Relaxed structures: Pm-3m TiIr3(111) on I4122 CdAs2(100)

3 cells of TiIr3(111) on 2 of CdAs2(100), with [1-21] along [01-1]; the film is strained by −0.1% and −1.8% in the plane and +0.5% along its normal. The learned potential PET-MAD placed the film on the substrate, for up to three pairs of terminations. DFT then relaxed up to 6 Å on each side of the interface, with the rest of the substrate held and the rest of the film rigid, and the same atoms of each slab alone.

The interface (48 As, 24 Cd, 54 Ir and 18 Ti atoms), relaxed in r2SCAN+rVV10:
144
Lattice="4.7008 7.9968 0 -4.7008 7.9968 0 0 0 50.4" pbc="T T F"
Cd 0.081 0.507 7.353
Cd 0.081 8.504 7.353
As -2.71 10.205 7.441
As 1.991 10.205 7.441
As 0.592 3.607 8.88
As 0.592 11.603 8.88
As -1.85 8.545 9.053
As 2.851 8.545 9.053
As -0.537 2.097 10.449
As -0.538 10.094 10.449
Cd 2.3 4.062 10.867
Cd 2.3 12.059 10.867
Cd -3.612 8.087 11.131
Cd 1.089 8.087 11.131
As -0.594 5.995 11.492
As -0.594 13.991 11.492
As 0.588 4.482 12.99
As -1.763 7.513 12.99
As 2.938 7.513 12.99
As 0.588 12.479 12.99
As -2.938 5.998 14.505
As 1.763 5.998 14.505
Cd 0 0 14.989
Cd -1.175 3.998 14.989
Cd 0 7.997 14.989
Cd -1.175 11.995 14.989
As -2.938 9.996 15.473
As 1.763 9.996 15.473
As 0.588 3.514 16.988
As -1.763 8.481 16.988
As 2.938 8.481 16.988
As 0.588 11.511 16.988
As -0.588 1.999 18.503
As -0.588 9.996 18.503
Cd -2.35 3.998 18.987
Cd 2.35 3.998 18.987
Cd -3.526 7.997 18.987
Cd 1.175 7.997 18.987
As -0.588 5.998 19.471
As -0.588 13.994 19.471
As 0.588 4.482 20.987
As -1.763 7.513 20.987
As 2.938 7.513 20.987
As 0.588 12.479 20.987
As -2.938 5.998 22.502
As 1.763 5.998 22.502
Cd 0 0 22.986
Cd -1.175 3.998 22.986
Cd 0 7.997 22.986
Cd -1.175 11.995 22.986
As -2.938 9.996 23.47
As 1.763 9.996 23.47
As 0.588 3.514 24.985
As -1.763 8.481 24.985
As 2.938 8.481 24.985
As 0.588 11.511 24.985
As -0.594 2.017 26.506
As -0.615 10.01 26.492
Cd 0.965 7.719 26.7
Cd 2.276 4.04 26.996
Cd 2.323 12.028 27.062
As -0.541 14.088 27.076
Cd -3.344 8.084 27.167
As -0.591 5.906 27.895
As 2.955 7.729 28.501
As 0.168 12.377 28.712
As 0.79 4.342 29.313
As -1.766 7.607 29.396
Cd 0.443 9.607 29.435
Cd -0.268 1.669 29.669
As 2.181 6.171 30.126
As -3.036 5.498 30.164
Ir -1.431 8.026 31.846
Ir 0.885 3.97 31.85
Ir -1.484 2.646 32.024
Ir 0.893 6.721 32.038
Ir 0.926 9.383 32.045
Ir 0.895 11.976 32.043
Ir -1.417 13.32 32.028
Ti -1.381 5.326 32.118
Ir -3.835 6.741 32.052
Ti 3.258 8.024 32.108
Ir -3.772 9.316 32.073
Ti -1.457 10.667 32.109
Ti 1.689 5.337 34.144
Ir -0.662 1.346 34.209
Ir -0.647 4.019 34.203
Ir -3.004 5.349 34.2
Ir -0.668 6.681 34.215
Ti -2.978 8.017 34.235
Ir 1.69 8.001 34.228
Ir -0.674 9.337 34.197
Ir -3.004 10.695 34.197
Ti 1.697 10.668 34.236
Ir -0.657 11.999 34.229
Ir -0.666 14.669 34.237
Ir -2.223 4.01 36.43
Ir 0.128 5.344 36.429
Ir -2.23 6.679 36.443
Ir 2.473 6.675 36.443
Ir -4.578 8.014 36.436
Ir -2.225 9.346 36.433
Ir 2.486 9.342 36.44
Ir 0.132 10.664 36.443
Ir -2.225 12.009 36.44
Ti 0.131 2.683 36.478
Ti 0.13 8.009 36.476
Ti 0.126 13.34 36.48
Ir -1.43 2.679 38.67
Ir 0.923 4.012 38.669
Ti -1.429 5.345 38.67
Ir -3.778 6.678 38.669
Ir 0.922 6.677 38.67
Ir -1.43 8.011 38.67
Ti 3.272 8.011 38.67
Ir -3.778 9.343 38.67
Ir 0.923 9.343 38.669
Ti -1.429 10.676 38.67
Ir 0.922 12.008 38.67
Ir -1.43 13.342 38.67
Ir -0.635 1.342 40.894
Ir -0.634 4.015 40.896
Ir -2.98 5.345 40.891
Ti 1.724 5.346 40.95
Ir -0.635 6.674 40.894
Ti -2.977 8.012 40.95
Ir 1.721 8.01 40.891
Ir -0.634 9.346 40.896
Ir -2.98 10.676 40.891
Ti 1.724 10.678 40.95
Ir -0.635 12.005 40.894
Ir -0.634 14.677 40.896
Ti 0.162 2.676 42.981
Ti 0.162 8.007 42.981
Ti 0.162 13.338 42.981
Ir -2.187 3.998 43.082
Ir 0.189 5.341 43.079
Ir -2.189 6.687 43.082
Ir 2.514 6.663 43.082
Ir -4.511 8.007 43.079
Ir -2.187 9.329 43.082
Ir 2.512 9.352 43.082
Ir 0.189 10.672 43.079
Ir -2.189 12.018 43.082

The strained slab of Pm-3m TiIr3(111) alone (54 Ir and 18 Ti atoms), relaxed in r2SCAN+rVV10:
72
Lattice="4.7008 7.9968 0 -4.7008 7.9968 0 0 0 25.6" pbc="T T F"
Ir -1.51 2.686 7.29
Ir 0.891 4.031 7.289
Ti -1.455 5.352 7.329
Ir -3.81 6.697 7.289
Ir 0.891 6.673 7.289
Ir -1.51 8.017 7.29
Ti 3.246 8.017 7.329
Ir -3.81 9.338 7.289
Ir 0.891 9.362 7.289
Ti -1.455 10.683 7.329
Ir 0.891 12.004 7.289
Ir -1.51 13.348 7.29
Ti 1.681 5.352 9.44
Ti -3.02 8.018 9.44
Ti 1.68 10.683 9.44
Ir -0.674 1.346 9.454
Ir -0.674 4.026 9.454
Ir -3.015 5.352 9.463
Ir -0.674 6.677 9.454
Ir 1.685 8.018 9.463
Ir -0.674 9.357 9.454
Ir -3.015 10.683 9.463
Ir -0.674 12.009 9.454
Ir -0.674 14.689 9.454
Ti 0.125 2.686 11.721
Ir -2.229 4.02 11.676
Ir 0.119 5.352 11.681
Ir -2.229 6.684 11.676
Ir 2.472 6.685 11.676
Ir -4.582 8.017 11.681
Ti 0.125 8.017 11.721
Ir 2.472 9.35 11.676
Ir -2.229 9.351 11.676
Ir 0.119 10.683 11.681
Ir -2.229 12.015 11.676
Ti 0.125 13.349 11.721
Ir -1.435 2.687 13.912
Ir 0.918 4.019 13.912
Ti -1.433 5.352 13.912
Ir -3.783 6.685 13.912
Ir 0.918 6.684 13.913
Ir -1.435 8.018 13.912
Ti 3.267 8.018 13.912
Ir -3.783 9.35 13.913
Ir 0.918 9.351 13.912
Ti -1.433 10.683 13.912
Ir 0.918 12.015 13.913
Ir -1.435 13.349 13.912
Ir -0.639 1.35 16.136
Ir -0.638 4.022 16.138
Ir -2.985 5.352 16.134
Ir -0.639 6.681 16.136
Ir 1.716 8.018 16.134
Ir -0.638 9.353 16.138
Ir -2.985 10.683 16.134
Ir -0.639 12.012 16.136
Ir -0.638 14.684 16.138
Ti 1.719 5.354 16.192
Ti -2.982 8.019 16.192
Ti 1.719 10.685 16.192
Ti 0.157 2.683 18.223
Ti 0.157 8.014 18.223
Ti 0.157 13.346 18.223
Ir -2.192 4.005 18.324
Ir 0.185 5.348 18.321
Ir -2.194 6.694 18.324
Ir 2.509 6.67 18.324
Ir -4.516 8.014 18.321
Ir -2.192 9.336 18.324
Ir 2.507 9.359 18.324
Ir 0.185 10.68 18.321
Ir -2.194 12.025 18.324
